Relaxed structures: YFeB

One point defect at a time was put into YFeB: B vacancy; Y-on-Fe antisite; Y vacancy. The perfect cell has 24 atoms. Its lattice was held, and the atoms relaxed.

YFeB (P4/nmm), spin-polarized, relaxed in PBEsol:
{"group": "P4/nmm", "origin": 2, "cell": {"a": 3.513, "c": 7.558}, "sites": [["B", "2c", 0.25, 0.25, 0.8698], ["Fe", "2a", 0.25, 0.75, 0], ["Y", "2c", 0.25, 0.25, 0.3021]]}

A neutral B vacancy in YFeB (P4/nmm), 24-atom cell, spin-polarized, relaxed in PBEsol:
{"group": "I4mm", "cell": {"a": 7.027, "c": 15.116}, "sites": [["B", "2a", 0, 0, 0.9427], ["B", "4b", 0, 0.5, 0.431], ["B", "8c", 0.2469, 0.2469, 0.0659], ["Fe", "8d", 0, 0.2399, 0.4982], ["Fe", "8d", 0, 0.2573, 0.0005], ["Y", "2a", 0, 0, 0.1481], ["Y", "2a", 0, 0, 0.6522], ["Y", "4b", 0, 0.5, 0.1529], ["Y", "8c", 0.2462, 0.2462, 0.849]]}

A neutral Y-on-Fe antisite in YFeB (P4/nmm), 24-atom cell, spin-polarized, relaxed in PBEsol:
{"group": "I-4m2", "cell": {"a": 7.027, "c": 15.116}, "sites": [["B", "8i", 0, 0.2544, 0.0736], ["B", "8i", 0, 0.2891, 0.5824], ["Fe", "2a", 0, 0, 0], ["Fe", "4f", 0, 0.5, 0.0011], ["Fe", "8g", 0.2414, 0.2414, 0], ["Y", "2b", 0, 0, 0.5], ["Y", "8i", 0, 0.2417, 0.842], ["Y", "8i", 0, 0.2635, 0.3398]]}

A neutral Y vacancy in YFeB (P4/nmm), 24-atom cell, spin-polarized, relaxed in PBEsol:
{"group": "I4mm", "cell": {"a": 7.027, "c": 15.116}, "sites": [["B", "2a", 0, 0, 0.4309], ["B", "2a", 0, 0, 0.9335], ["B", "4b", 0, 0.5, 0.4403], ["B", "8c", 0.2456, 0.2456, 0.562], ["Fe", "8d", 0, 0.2442, 0.0019], ["Fe", "8d", 0, 0.2473, 0.4986], ["Y", "2a", 0, 0, 0.653], ["Y", "4b", 0, 0.5, 0.1475], ["Y", "8c", 0.2468, 0.2468, 0.8514]]}
